Relaxed point defects in CaPb2Sb2 (R-3m)

Each is one defect in a periodic cell, named by the atoms that it adds and removes. Nearby atoms may have rearranged, and its site needn't be the most stable one. Unless it was free, the lattice is the bulk crystal's, which may come from another functional.

One interstitial H atom (Ca3HPb6Sb6), relaxed in r2SCAN with the lattice free:
16
Lattice="0 7.9649 0.0041 -6.9152 -11.9474 -0.0062 0 -2.6499 9.3653" pbc="T T T"
Ca -4.631 -7.97 0.077
Ca -6.888 -3.988 0.079
Ca -2.302 -3.977 0.076
Sb -4.594 -5.316 1.905
Sb -2.302 -1.317 1.91
Sb -0.01 2.649 1.909
Pb -4.602 -2.649 3.395
Pb -2.302 1.319 3.419
Pb -0.002 5.316 3.399
Pb -6.701 -11.83 5.988
Pb -4.818 -7.848 5.99
Pb -2.302 -4.205 5.982
Sb -2.302 -1.322 7.139
Sb -4.6 -5.303 7.596
Sb -0.004 2.662 7.6
H -2.302 -1.342 8.926
